Relaxed crystal structures

La2FeIrO6 (P21/c), relaxed in r2SCAN+U:
{"group": "P2_1/n", "cell": {"a": 5.569, "b": 5.661, "c": 7.907, "beta": 89.96}, "sites": [["La", "4e", 0.4902, 0.0469, 0.2499], ["Fe", "2a", 0, 0, 0], ["Ir", "2d", 0, 0, 0.5], ["O", "4e", 0.5844, 0.4807, 0.2535], ["O", "4e", 0.2028, 0.2895, 0.0452], ["O", "4e", 0.2085, 0.2956, 0.4555]]}

Ba2BiFeO6 (Fm-3m), relaxed in r2SCAN+U:
{"group": "Fm-3m", "cell": {"a": 8.266}, "sites": [["Ba", "8c", 0.25, 0.25, 0.25], ["Fe", "4a", 0, 0, 0], ["Bi", "4b", 0.5, 0.5, 0.5], ["O", "24e", 0.2446, 0, 0]]}

Ra2BiFeO6 (Fm-3m), relaxed in r2SCAN+U:
{"group": "Fm-3m", "cell": {"a": 8.372}, "sites": [["Ra", "8c", 0.25, 0.25, 0.25], ["Fe", "4a", 0, 0, 0], ["Bi", "4b", 0.5, 0.5, 0.5], ["O", "24e", 0.2448, 0, 0]]}

Sr2BiFeO6 (P21/c), relaxed in r2SCAN+U:
{"group": "P2_1/n", "cell": {"a": 5.726, "b": 5.735, "c": 8.074, "beta": 90.15}, "sites": [["Sr", "4e", 0.494, 0.0287, 0.2507], ["Fe", "2a", 0, 0, 0], ["Bi", "2d", 0, 0, 0.5], ["O", "4e", 0.5661, 0.487, 0.2559], ["O", "4e", 0.2117, 0.2776, 0.0354], ["O", "4e", 0.2223, 0.2878, 0.4651]]}

Ba2BiFeO6 (R-3m), relaxed in r2SCAN+U:
{"group": "R-3m", "cell": {"a": 5.848, "c": 28.849}, "sites": [["Ba", "3a", 0, 0, 0], ["Ba", "3b", 0, 0, 0.5], ["Ba", "6c", 0, 0, 0.2447], ["Bi", "6c", 0, 0, 0.3785], ["Fe", "6c", 0, 0, 0.1304], ["O", "9d", 0.5, 0, 0.5], ["O", "9e", 0.5, 0, 0], ["O", "18h", 0.1626, 0.8374, 0.0843]]}

Ba2BiFeO6 (R-3m), relaxed in r2SCAN+U:
{"group": "R-3m", "cell": {"a": 5.91, "c": 29.622}, "sites": [["Ba", "6c", 0, 0, 0.1261], ["Ba", "6c", 0, 0, 0.2811], ["Bi", "3a", 0, 0, 0], ["Bi", "3b", 0, 0, 0.5], ["Fe", "6c", 0, 0, 0.4054], ["O", "18h", 0.4899, 0.5101, 0.1215], ["O", "18h", 0.4999, 0.5001, 0.2919]]}
